Relaxed structures from a DFT study of S substituting for Ni at the coincidence interface of Pnma NiSi(010) with Ta-terminated WC-type TaN(0001)

They can include metastable forms and reference structures, such as a clean host or a free molecule. Learned potentials proposed many of the starting structures, and made any amorphous part.

A periodic cell (N57Ni71SSi72Ta76), relaxed in r2SCAN with the first 58 atoms held:
277
Lattice="5.1101 5.5699 0 -15.3303 11.1397 0 -0.7997 1.3897 23.2833" pbc="T T T"
Ni -5.706 10.782 0.133
Si 3.203 4.311 0.188
Ni 1.537 6.147 0.25
Si -11.714 9.911 0.244
Ni -13.407 11.469 0.21
Si -9.02 13.521 0.212
Ni -1.057 0.913 0.331
Si 0.641 2.353 0.281
Si -1.726 4.547 0.31
Si -9.802 7.371 0.289
Si -7.123 8.72 0.261
Ni -8.191 11.133 0.304
Ni -10.764 12.067 0.304
Ni -5.947 6.6 0.428
Ni -0.877 6.773 0.406
Si -4.217 8.342 0.368
Si -1.801 9.191 0.352
Ni -3.2 11.145 0.428
Ni -3.438 6.082 0.469
Si 0.846 8.458 0.471
N -1.903 2.437 19.924
N 2.139 5.364 19.903
N 0.242 7.666 19.917
N -12.416 11.509 19.925
N -9.488 11.824 19.906
N -6.497 12.125 19.926
N -14.309 13.854 19.919
N -11.359 14.149 19.904
N -8.415 14.457 19.9
N -10.294 16.795 19.917
N -3.801 4.75 19.964
N -0.84 5.051 19.951
N -5.695 7.109 19.98
N -2.747 7.384 19.996
N -10.554 9.184 19.959
N -7.588 9.476 19.951
N -4.634 9.766 19.971
N -1.7 10.045 20.001
N -3.565 12.411 19.983
Ta 1.862 7.042 21.324
Ta -7.904 11.197 21.326
Ta -9.766 13.466 21.331
Ta -0.34 1.745 21.382
Ta 0.819 4.392 21.363
Ta -4.139 6.348 21.449
Ta -1.116 6.737 21.421
Ta -5.986 8.781 21.414
Ta -0.087 9.301 21.376
Ta -4.951 11.445 21.409
Ta -12.706 13.131 21.354
Ta -6.839 13.784 21.362
Ta -11.604 15.769 21.408
Ta -8.736 16.132 21.385
Ta -2.147 4.115 21.474
Ta -7.13 6.185 21.466
Ta -8.928 8.512 21.467
Ta -3.072 9.076 21.471
Ta -10.824 10.837 21.452
Ni -10.802 14.222 1.741
Si -9.956 16.372 1.745
Si -7.13 12.453 1.812
Si -12.508 12.718 1.821
Ni -0.778 3.151 1.944
Ni 1.776 3.721 1.89
Si 0.141 5.346 1.93
Si 2.616 7.224 1.946
Si -9.846 10.747 1.914
Ni -8.219 14.827 1.856
Ni -10.77 8.617 1.969
Ni -3.252 3.906 2.138
Si -4.983 5.39 2.108
Si -7.453 6.953 2.129
Ni -5.753 8.599 2.131
Si -2.357 7.16 2.157
Ni -0.657 8.706 2.226
Ni -8.226 9.197 2.196
Si -4.85 10.785 2.19
Ni -3.19 9.304 2.258
Ni -0.762 0.946 3.44
Si 3.483 4.322 3.441
Si 0.927 2.445 3.54
Ni -13.498 11.405 3.498
Ni -10.909 12.101 3.478
Si -9.22 13.598 3.489
Ni 1.795 5.876 3.612
Si -11.792 9.906 3.561
Ni -8.352 11.407 3.626
Si -1.598 4.418 3.696
Ni -0.733 6.577 3.749
Si -9.295 7.977 3.728
Ni -3.315 5.891 3.805
Si 0.957 8.094 3.778
Si -6.698 9.842 3.809
Ni -5.85 12.053 3.776
Ni -5.871 6.539 3.894
Si -4.21 8.066 3.871
Si -1.6 9.935 3.875
Ni -3.312 11.384 3.866
Si -12.535 12.687 5.146
Ni -10.867 14.211 5.133
Si -10.012 16.398 5.124
Ni -0.611 3.087 5.238
Ni 1.934 3.734 5.207
Si 2.828 7.148 5.224
Si -10.029 10.828 5.216
Ni -8.327 14.886 5.2
Si 0.273 5.265 5.322
Ni -10.912 8.64 5.313
Si -7.5 12.711 5.292
Ni -3.161 3.78 5.416
Ni -8.367 9.283 5.373
Si -4.874 5.263 5.51
Si -7.488 7.101 5.532
Si -2.314 7.15 5.453
Ni -0.619 8.656 5.484
Si -4.931 10.783 5.488
Ni -5.798 8.613 5.568
Ni -3.217 9.302 5.551
Ni -0.697 0.97 6.811
Ni -13.514 11.436 6.816
Si 0.953 2.505 6.916
Ni 1.924 5.861 6.901
Ni -8.505 11.434 6.93
Ni -10.995 12.113 6.872
Si -9.336 13.66 6.866
Si -11.787 15.426 6.869
Si -1.477 4.376 6.986
Ni -0.614 6.557 7.019
Si -9.413 8.003 7.035
Si -11.839 9.908 6.953
Ni -5.981 12.106 7.029
Ni -3.217 5.852 7.125
Si 1.065 8.06 7.094
Si -6.865 9.9 7.129
Ni -5.852 6.508 7.198
Si -4.171 8.027 7.216
Si -1.581 9.893 7.211
Ni -3.349 11.361 7.176
Si -10.029 16.456 8.443
Ni 1.999 3.702 8.549
Si -12.556 12.64 8.544
Ni -8.361 14.947 8.525
Ni -0.493 3.233 8.65
Si 2.987 7.067 8.585
Si -10.07 10.921 8.609
Si -7.683 12.739 8.604
Ni -10.847 14.208 8.594
Ni -3.016 3.738 8.678
Si 0.506 5.392 8.697
Si -2.101 7.014 8.728
Ni -8.505 9.22 8.654
Si -4.773 5.272 8.849
Si -7.551 7.158 8.765
Ni -0.48 8.634 8.803
Ni -11.073 8.661 8.779
Ni -5.872 8.683 8.8
Ni -3.209 9.273 8.828
Si -5.099 10.91 8.786
Ni -13.672 11.49 10.171
Ni -3.038 5.623 10.389
Ni 2.273 5.601 10.399
Ni -5.962 6.663 10.437
Si -4.117 7.748 10.377
Ni -3.284 11.452 10.369
Ni -11.145 12.153 10.365
Si 0.836 2.613 10.48
Si -9.784 7.681 10.477
Si -12.08 9.947 10.514
Ni -6.539 12.022 10.472
Si -12.094 14.567 10.492
Si -9.514 14.744 10.493
Ni -1.794 2.452 10.631
Si -0.979 4.634 10.558
Si 4.479 6.019 10.586
Ni 0.121 6.687 10.56
Si -7.364 9.772 10.561
Si -1.365 10.06 10.628
Si -8.867 12.176 10.633
Si 1.139 8.825 10.671
Ni -9.743 9.937 10.692
Ni -1.963 7.905 10.763
S -4.535 9.909 11.203
Ta -12.732 13.171 12.633
Ta 0.736 4.391 12.659
Ta -4.1 6.406 12.746
Ta 1.802 6.987 12.697
Ta -5.971 8.752 12.74
Ta -13.793 10.52 12.691
Ta -9.746 13.476 12.731
Ta -6.714 13.819 12.658
Ta -11.645 15.828 12.726
Ta -0.353 1.758 12.787
Ta -2.305 4.083 12.757
Ta -7.034 6.126 12.789
Ta -1.172 6.618 12.767
Ta -8.841 8.522 12.782
Ta -2.999 9.09 12.822
Ta -0.125 9.311 12.803
Ta -10.798 10.915 12.768
Ta -7.833 11.174 12.762
Ta -4.897 11.529 12.807
N -1.947 2.406 14.19
N 1.023 2.725 14.175
N -3.852 4.756 14.231
N -0.876 5.025 14.206
N 2.097 5.353 14.165
N -5.697 7.106 14.218
N -2.766 7.394 14.222
N 0.197 7.653 14.202
N -10.503 9.19 14.182
N -7.531 9.481 14.226
N -4.628 9.768 14.247
N -12.423 11.511 14.162
N -9.436 11.821 14.216
N -6.48 12.132 14.21
N -11.363 14.149 14.156
N -8.355 14.458 14.165
N -10.268 16.789 14.183
N -8.634 6.84 14.254
N -1.681 10.048 14.267
Ta -0.327 1.737 15.617
Ta -2.22 4.07 15.635
Ta 0.747 4.37 15.596
Ta -1.146 6.705 15.642
Ta 1.818 7.006 15.608
Ta -8.918 8.499 15.648
Ta -10.807 10.84 15.621
Ta -7.84 11.142 15.633
Ta -12.698 13.175 15.586
Ta -9.732 13.479 15.606
Ta -6.766 13.781 15.605
Ta -11.624 15.808 15.601
Ta -8.659 16.112 15.599
Ta -7.05 6.141 15.673
Ta -4.1 6.422 15.654
Ta -5.968 8.784 15.652
Ta -3.026 9.065 15.676
Ta -0.068 9.348 15.658
Ta -4.888 11.428 15.661
N 2.098 5.349 17.043
N -12.423 11.517 17.046
N -14.304 13.86 17.044
N -11.351 14.153 17.037
N -8.385 14.457 17.043
N -10.271 16.787 17.048
N -1.936 2.422 17.061
N -3.824 4.761 17.094
N -0.863 5.052 17.073
N -5.701 7.114 17.107
N -2.752 7.398 17.105
N 0.209 7.691 17.078
N -10.539 9.182 17.068
N -7.576 9.471 17.085
N -4.625 9.757 17.103
N -1.672 10.044 17.116
N -9.463 11.816 17.057
N -6.5 12.119 17.072
N -3.542 12.405 17.106
Ta -0.325 1.744 18.495
Ta -2.206 4.082 18.532
Ta 0.755 4.377 18.496
Ta -1.136 6.713 18.531
Ta 1.832 7.014 18.489
Ta -8.932 8.498 18.541
Ta -5.976 8.779 18.543
Ta -0.059 9.352 18.534
Ta -10.82 10.835 18.515
Ta -7.858 11.133 18.501
Ta -4.899 11.426 18.538
Ta -12.701 13.176 18.483
Ta -9.746 13.477 18.479
Ta -6.782 13.777 18.503
Ta -11.624 15.814 18.49
Ta -8.666 16.111 18.493
Ta -7.054 6.139 18.563
Ta -4.094 6.422 18.554
Ta -3.019 9.063 18.565

A periodic cell (N57Ni71SSi72Ta76), relaxed in r2SCAN with the first 58 atoms held:
277
Lattice="5.1101 5.5699 0 -15.3303 11.1397 0 -0.7997 1.3897 23.2833" pbc="T T T"
Ni -5.706 10.782 0.133
Si 3.203 4.311 0.188
Ni 1.537 6.147 0.25
Si -11.714 9.911 0.244
Ni -13.407 11.469 0.21
Si -9.02 13.521 0.212
Ni -1.057 0.913 0.331
Si 0.641 2.353 0.281
Si -1.726 4.547 0.31
Si -9.802 7.371 0.289
Si -7.123 8.72 0.261
Ni -8.191 11.133 0.304
Ni -10.764 12.067 0.304
Ni -5.947 6.6 0.428
Ni -0.877 6.773 0.406
Si -4.217 8.342 0.368
Si -1.801 9.191 0.352
Ni -3.2 11.145 0.428
Ni -3.438 6.082 0.469
Si 0.846 8.458 0.471
N -1.903 2.437 19.924
N 2.139 5.364 19.903
N 0.242 7.666 19.917
N -12.416 11.509 19.925
N -9.488 11.824 19.906
N -6.497 12.125 19.926
N -14.309 13.854 19.919
N -11.359 14.149 19.904
N -8.415 14.457 19.9
N -10.294 16.795 19.917
N -3.801 4.75 19.964
N -0.84 5.051 19.951
N -5.695 7.109 19.98
N -2.747 7.384 19.996
N -10.554 9.184 19.959
N -7.588 9.476 19.951
N -4.634 9.766 19.971
N -1.7 10.045 20.001
N -3.565 12.411 19.983
Ta 1.862 7.042 21.324
Ta -7.904 11.197 21.326
Ta -9.766 13.466 21.331
Ta -0.34 1.745 21.382
Ta 0.819 4.392 21.363
Ta -4.139 6.348 21.449
Ta -1.116 6.737 21.421
Ta -5.986 8.781 21.414
Ta -0.087 9.301 21.376
Ta -4.951 11.445 21.409
Ta -12.706 13.131 21.354
Ta -6.839 13.784 21.362
Ta -11.604 15.769 21.408
Ta -8.736 16.132 21.385
Ta -2.147 4.115 21.474
Ta -7.13 6.185 21.466
Ta -8.928 8.512 21.467
Ta -3.072 9.076 21.471
Ta -10.824 10.837 21.452
Ni -10.803 14.222 1.746
Si -7.138 12.463 1.81
Si -12.507 12.711 1.829
Si -9.959 16.374 1.753
Ni -0.782 3.142 1.947
Ni 1.776 3.713 1.896
Si 0.139 5.338 1.929
Si -9.848 10.754 1.918
Ni -8.221 14.827 1.861
Si 2.615 7.207 1.954
Ni -10.769 8.622 1.97
Si -4.982 5.374 2.096
Si -7.464 6.963 2.118
Ni -5.758 8.606 2.122
Ni -3.257 3.889 2.15
Si -2.366 7.152 2.156
Ni -0.662 8.693 2.222
Ni -8.227 9.207 2.195
Si -4.852 10.788 2.184
Ni -3.195 9.301 2.256
Ni -0.767 0.937 3.458
Si 0.923 2.436 3.545
Si 3.482 4.312 3.451
Ni -13.497 11.399 3.509
Ni -10.905 12.1 3.49
Si -9.217 13.601 3.499
Ni 1.786 5.857 3.621
Si -11.788 9.903 3.57
Ni -8.349 11.415 3.628
Si -1.606 4.404 3.702
Ni -0.75 6.56 3.749
Si -9.291 7.986 3.728
Ni -3.327 5.878 3.81
Si -4.225 8.054 3.85
Si 0.938 8.062 3.773
Si -6.693 9.856 3.799
Ni -5.851 12.066 3.761
Ni -5.883 6.534 3.864
Si -1.608 9.928 3.863
Ni -3.318 11.389 3.853
Si -10.008 16.389 5.136
Ni -0.622 3.067 5.239
Ni 1.926 3.729 5.214
Si 2.809 7.13 5.242
Si -10.013 10.829 5.223
Si -12.531 12.683 5.155
Ni -10.866 14.207 5.15
Ni -8.318 14.878 5.212
Si 0.25 5.254 5.335
Ni -10.898 8.634 5.323
Si -7.475 12.698 5.309
Ni -3.201 3.748 5.396
Si -2.34 7.147 5.444
Ni -8.35 9.292 5.37
Si -4.911 5.254 5.487
Si -7.486 7.117 5.504
Ni -0.65 8.641 5.492
Ni -3.236 9.302 5.511
Si -4.944 10.797 5.477
Ni -5.795 8.628 5.551
Ni -0.694 0.963 6.821
Ni -13.5 11.425 6.823
Si 0.964 2.493 6.919
Ni 1.903 5.848 6.934
Ni -8.485 11.425 6.941
Ni -10.98 12.104 6.884
Si -9.314 13.642 6.874
Si -11.802 15.414 6.886
Si -1.549 4.326 6.963
Si -9.382 8.014 7.04
Si -11.813 9.903 6.957
Ni -3.272 5.815 7.058
Ni -0.674 6.539 7.058
Si 1.008 8.036 7.099
Ni -3.348 11.379 7.142
Ni -5.951 12.093 7.083
Ni -5.876 6.527 7.169
Si -4.176 8.036 7.218
Si -6.85 9.884 7.163
Si -1.636 9.9 7.187
Si -10.012 16.426 8.433
Si -12.543 12.639 8.546
Ni -8.324 14.933 8.516
Ni 1.98 3.697 8.592
Si 0.371 5.266 8.577
Si 2.99 7.02 8.585
Si -10.039 10.89 8.608
Si -7.652 12.731 8.624
Ni -10.838 14.195 8.588
Ni -0.537 3.177 8.66
Ni -3.072 3.705 8.681
Si -2.274 7.064 8.662
Ni -8.469 9.187 8.694
Si -4.831 5.253 8.776
Si -7.53 7.087 8.832
Ni -11.02 8.635 8.773
Ni -5.857 8.625 8.811
Ni -0.569 8.661 8.77
Si -4.98 10.883 8.751
Ni -3.233 9.301 8.88
Ni -13.628 11.454 10.147
Si -1.31 4.496 10.438
Ni 2.367 5.526 10.431
Ni -3.208 5.681 10.384
Ni -5.859 6.523 10.44
Ni -11.101 12.135 10.357
Si 0.876 2.541 10.463
Si -9.759 7.665 10.499
Si -12.04 9.92 10.517
Ni -6.481 11.962 10.508
Si -12.023 14.506 10.516
Si -9.447 14.705 10.478
Ni -1.846 2.33 10.646
Si -4.241 7.958 10.581
Si -7.311 9.697 10.613
Si -1.462 9.976 10.608
Ni -3.201 11.498 10.582
Si -8.806 12.167 10.643
Si -10.763 17.103 10.615
Si -3.95 3.409 10.695
Ni -2.039 7.847 10.739
Ni -9.71 9.941 10.7
S 0.335 6.177 10.794
Ni -5.044 9.974 10.755
Ta -12.728 13.164 12.644
Ta 0.724 4.405 12.659
Ta 1.802 7.024 12.718
Ta -13.795 10.527 12.688
Ta -9.745 13.475 12.722
Ta -6.705 13.8 12.659
Ta -0.353 1.764 12.791
Ta -2.283 4.087 12.776
Ta -7.017 6.113 12.786
Ta -4.084 6.425 12.766
Ta -1.152 6.677 12.76
Ta -8.81 8.504 12.773
Ta -5.954 8.748 12.769
Ta -3.058 9.146 12.752
Ta -0.122 9.35 12.816
Ta -10.796 10.901 12.767
Ta -7.826 11.159 12.783
Ta -4.897 11.478 12.769
Ta -11.637 15.821 12.75
N -1.941 2.416 14.203
N 1.023 2.733 14.175
N -3.842 4.77 14.245
N -0.867 5.047 14.204
N 2.097 5.353 14.17
N -8.629 6.83 14.235
N -5.678 7.107 14.244
N -2.749 7.413 14.205
N 0.198 7.688 14.223
N -10.502 9.184 14.178
N -7.53 9.472 14.236
N -4.632 9.774 14.218
N -12.419 11.507 14.164
N -9.433 11.816 14.212
N -6.47 12.126 14.203
N -11.359 14.149 14.162
N -8.357 14.456 14.157
N -10.267 16.794 14.192
N -1.687 10.055 14.254
Ta -0.324 1.74 15.623
Ta -2.216 4.081 15.642
Ta 0.748 4.377 15.599
Ta -1.141 6.718 15.644
Ta 1.819 7.014 15.619
Ta -8.917 8.495 15.644
Ta -10.806 10.837 15.619
Ta -7.839 11.138 15.636
Ta -4.885 11.428 15.648
Ta -12.696 13.175 15.588
Ta -9.73 13.477 15.604
Ta -6.764 13.777 15.6
Ta -11.622 15.811 15.608
Ta -8.658 16.111 15.598
Ta -7.047 6.145 15.672
Ta -4.092 6.431 15.659
Ta -5.964 8.784 15.657
Ta -3.02 9.072 15.657
Ta -0.066 9.359 15.666
N 2.099 5.352 17.046
N -12.422 11.517 17.046
N -14.303 13.863 17.046
N -11.349 14.152 17.038
N -8.384 14.455 17.041
N -1.935 2.427 17.066
N -3.82 4.767 17.099
N -0.861 5.06 17.075
N -5.698 7.116 17.11
N -2.747 7.407 17.103
N 0.212 7.696 17.081
N -10.538 9.18 17.065
N -7.576 9.47 17.086
N -4.619 9.76 17.1
N -1.673 10.046 17.113
N -9.463 11.814 17.057
N -6.498 12.118 17.068
N -3.543 12.405 17.102
N -10.269 16.789 17.05
Ta -0.324 1.745 18.497
Ta -2.204 4.085 18.534
Ta 0.756 4.379 18.497
Ta -1.135 6.717 18.532
Ta 1.833 7.016 18.492
Ta -8.932 8.497 18.54
Ta -5.975 8.78 18.543
Ta -0.058 9.355 18.536
Ta -10.82 10.834 18.514
Ta -7.857 11.133 18.502
Ta -4.898 11.426 18.535
Ta -12.7 13.176 18.484
Ta -9.745 13.476 18.478
Ta -6.781 13.776 18.502
Ta -11.623 15.814 18.492
Ta -8.665 16.111 18.493
Ta -7.053 6.14 18.562
Ta -4.092 6.425 18.556
Ta -3.018 9.066 18.561

A slab (N57Ni71SSi72Ta76), relaxed in r2SCAN with the first 58 atoms held:
277
Lattice="5.1101 5.5699 0 -15.3303 11.1397 0 0 0 34.4" pbc="T T F"
N -0.074 0.085 13.691
N -1.903 2.437 13.698
N 1.021 2.714 13.693
N -3.801 4.75 13.738
N -0.84 5.051 13.725
N 2.139 5.364 13.677
N 0.242 7.666 13.691
N -10.554 9.184 13.733
N -7.588 9.476 13.725
N -4.634 9.766 13.745
N -12.416 11.509 13.699
N -9.488 11.824 13.68
N -6.497 12.125 13.7
N -11.359 14.149 13.678
N -8.415 14.457 13.674
N -8.675 6.841 13.757
N -5.695 7.109 13.754
N -2.747 7.384 13.77
N -1.7 10.045 13.775
Ta 0.819 4.392 15.137
Ta 1.862 7.042 15.098
Ta -7.904 11.197 15.1
Ta -12.706 13.131 15.128
Ta -9.766 13.466 15.105
Ta -6.839 13.784 15.136
Ta -0.34 1.745 15.156
Ta -2.147 4.115 15.248
Ta 3.726 4.629 15.182
Ta -7.13 6.185 15.24
Ta -4.139 6.348 15.224
Ta -1.116 6.737 15.195
Ta -8.928 8.512 15.241
Ta -5.986 8.781 15.188
Ta -3.072 9.076 15.245
Ta -0.087 9.301 15.15
Ta -13.846 10.562 15.159
Ta -10.824 10.837 15.226
Ta -4.951 11.445 15.183
Si 2.403 5.701 17.246
Ni -6.505 12.171 17.19
Ni 1.123 1.718 17.268
Si -0.159 3.743 17.339
Ni 0.737 7.537 17.307
Si -10.601 8.76 17.346
Si -7.922 10.109 17.319
Si -12.514 11.301 17.301
Si -9.82 14.911 17.269
Ni -1.857 2.303 17.388
Si -2.525 5.937 17.367
Si -5.017 9.732 17.426
Si -2.6 10.581 17.409
Ni -8.991 12.522 17.361
Ni -11.563 13.456 17.361
Si -5.064 4.278 17.529
Ni -9.11 6.964 17.486
Ni -4.237 7.472 17.526
Ni -6.747 7.99 17.485
Ni -1.676 8.162 17.463
S 2.205 5.358 4.755
Ta -0.307 1.751 6.512
Ta -5.16 3.804 6.541
Ta -2.21 4.102 6.534
Ta 0.714 4.358 6.486
Ta 3.77 4.643 6.478
Ta -7.035 6.143 6.544
Ta -4.089 6.44 6.545
Ta -1.159 6.749 6.539
Ta 1.818 7.073 6.493
Ta -8.911 8.474 6.532
Ta -5.959 8.776 6.543
Ta -3.005 9.08 6.545
Ta -13.751 10.525 6.506
Ta -10.793 10.818 6.509
Ta -7.831 11.112 6.521
Ta -4.877 11.409 6.538
Ta -12.686 13.141 6.505
Ta -9.706 13.453 6.507
Ta -6.75 13.748 6.517
N 2.098 5.359 7.928
N -0.04 0.076 7.972
N -1.939 2.437 7.985
N 1.016 2.712 7.967
N -3.825 4.781 8.009
N -0.871 5.073 7.993
N -8.65 6.822 8.01
N -5.697 7.118 8.018
N -2.741 7.415 8.012
N 0.203 7.717 7.999
N -10.528 9.164 7.989
N -7.573 9.457 8.001
N -4.618 9.754 8.014
N -1.668 10.055 8.016
N -12.415 11.514 7.971
N -9.452 11.799 7.979
N -6.494 12.095 7.994
N -11.337 14.139 7.968
N -8.376 14.439 7.976
Ta -0.334 1.743 9.38
Ta -5.174 3.8 9.419
Ta -2.217 4.091 9.408
Ta 0.745 4.384 9.372
Ta 3.706 4.673 9.367
Ta -7.054 6.142 9.429
Ta -4.098 6.436 9.427
Ta -1.139 6.729 9.41
Ta 1.819 7.022 9.378
Ta -8.932 8.484 9.412
Ta -5.976 8.778 9.423
Ta -3.02 9.074 9.429
Ta -13.775 10.536 9.381
Ta -10.815 10.829 9.389
Ta -7.856 11.122 9.397
Ta -4.898 11.417 9.417
Ta -12.701 13.177 9.374
Ta -9.739 13.467 9.379
Ta -6.779 13.762 9.393
N -0.056 0.081 10.822
N -1.935 2.43 10.835
N 1.02 2.723 10.821
N -0.862 5.066 10.849
N 2.098 5.358 10.815
N -10.543 9.173 10.847
N -12.426 11.514 10.828
N -9.471 11.805 10.832
N -6.506 12.104 10.845
N -11.353 14.155 10.818
N -8.391 14.45 10.826
N -3.821 4.773 10.869
N -8.659 6.827 10.873
N -5.705 7.115 10.88
N -2.747 7.41 10.878
N 0.212 7.703 10.85
N -7.586 9.461 10.858
N -4.626 9.755 10.874
N -1.674 10.049 10.883
Ta -0.326 1.746 12.268
Ta -5.168 3.787 12.304
Ta -2.205 4.087 12.305
Ta 0.755 4.381 12.269
Ta 3.705 4.676 12.263
Ta -7.055 6.139 12.332
Ta -4.093 6.426 12.327
Ta -1.135 6.72 12.303
Ta 1.832 7.019 12.261
Ta -8.935 8.493 12.312
Ta -5.978 8.777 12.314
Ta -3.018 9.066 12.333
Ta -13.778 10.54 12.27
Ta -10.822 10.831 12.289
Ta -7.861 11.127 12.273
Ta -4.901 11.422 12.307
Ta -12.703 13.177 12.26
Ta -9.748 13.473 12.254
Ta -6.784 13.772 12.28
Si -0.549 1.053 18.805
Ni 3.729 4.473 18.805
Si 2.019 2.978 18.873
Ni -14.126 10.657 18.906
Si -7.921 13.859 18.856
Si -3.3 3.028 19.013
Ni -1.589 4.533 19.01
Ni 0.962 5.109 18.951
Si -0.673 6.735 18.996
Ni -11.551 10.013 19.03
Si -10.634 12.145 18.971
Ni -4.058 5.278 19.217
Si -5.767 6.775 19.165
Si -8.232 8.349 19.191
Si -3.156 8.526 19.226
Ni -6.532 10.001 19.183
Si -5.612 12.188 19.239
Ni -1.455 10.081 19.29
Ni -8.998 10.61 19.258
Ni -3.971 10.687 19.327
Ni 1.032 1.654 20.534
Ni -1.582 2.323 20.525
Si 2.669 5.7 20.506
Ni -11.697 13.505 20.525
Si -9.999 14.998 20.542
Si 0.102 3.828 20.601
Si -12.576 11.318 20.605
Ni 0.976 7.245 20.676
Ni -9.123 12.821 20.673
Si -2.411 5.776 20.783
Ni -1.545 7.939 20.837
Si -10.056 9.38 20.776
Si -7.452 11.275 20.841
Ni -6.622 13.473 20.811
Si -4.965 3.884 20.854
Si -7.486 5.745 20.945
Ni -9.188 7.218 20.938
Ni -4.112 7.262 20.903
Si -4.987 9.439 20.922
Ni -6.648 7.919 20.951
Si -0.587 1.059 22.181
Si 1.992 2.913 22.197
Ni 3.667 4.443 22.17
Ni -14.211 10.727 22.246
Si -3.128 2.911 22.338
Ni -1.443 4.435 22.332
Ni 1.105 5.105 22.267
Ni -11.668 10.062 22.348
Si -10.789 12.266 22.273
Si -8.248 14.13 22.341
Si -0.553 6.632 22.425
Ni -9.12 10.728 22.391
Ni -3.984 5.121 22.508
Si -3.115 8.517 22.547
Si -5.705 12.21 22.53
Si -5.678 6.635 22.599
Si -8.234 8.538 22.566
Ni -6.551 10.034 22.591
Ni -1.428 10.021 22.581
Ni -4.002 10.694 22.598
Ni 1.018 1.673 23.895
Ni -1.501 2.294 23.875
Si 0.168 3.81 23.934
Si 2.711 5.615 23.905
Ni -11.784 13.536 23.904
Si -10.103 15.07 23.912
Si -12.579 11.354 23.973
Ni -9.227 12.901 23.994
Si -2.338 5.701 24.106
Ni 1.088 7.184 24.057
Si -10.143 9.494 24.064
Si -7.583 11.363 24.145
Ni -6.691 13.555 24.104
Si -4.879 3.827 24.203
Ni -4.034 7.211 24.198
Ni -9.225 7.25 24.17
Ni -1.467 7.892 24.15
Si -7.514 5.702 24.296
Ni -6.641 7.888 24.283
Si -4.975 9.418 24.276
Si -0.694 0.999 25.52
Ni -14.205 10.797 25.504
Ni -1.307 4.448 25.641
Ni 3.628 4.387 25.581
Ni 1.173 4.959 25.593
Si -2.864 2.738 25.679
Ni -9.199 10.775 25.665
Si -10.749 12.469 25.652
Si -8.313 14.248 25.682
Si 1.947 2.718 25.782
Si -0.354 6.608 25.801
Si -3.065 8.571 25.778
Si -8.376 8.665 25.754
Ni -6.649 10.098 25.812
Ni -11.708 10.223 25.798
Si -5.785 12.26 25.779
Ni -3.876 5.003 25.901
Si -5.586 6.522 25.895
Ni -1.316 9.983 25.924
Ni -4.07 10.745 25.897
Ni -6.76 7.943 27.126
Ni 0.673 1.366 27.307
Ni -3.981 7.245 27.29
Ni -9.324 7.397 27.296
Ni -1.435 7.814 27.284
Ni -6.855 13.57 27.299
Si 0.112 3.661 27.383
Si -2.234 5.772 27.433
Si 0.403 8.981 27.449
Si -12.574 11.706 27.351
Ni -11.562 13.832 27.363
Si -7.565 5.96 27.494
Si -10.177 9.454 27.479
Si -10.211 15.811 27.466
Si 2.422 4.765 27.622
Si -5.106 9.258 27.568
Si -7.997 11.489 27.558
Ni -2.452 3.566 27.687
Ni -10.292 11.671 27.749
Si -1.65 1.432 27.764
Ni -2.98 9.496 27.894
Ni -5.85 11.285 27.865
Si -9.185 13.675 27.916
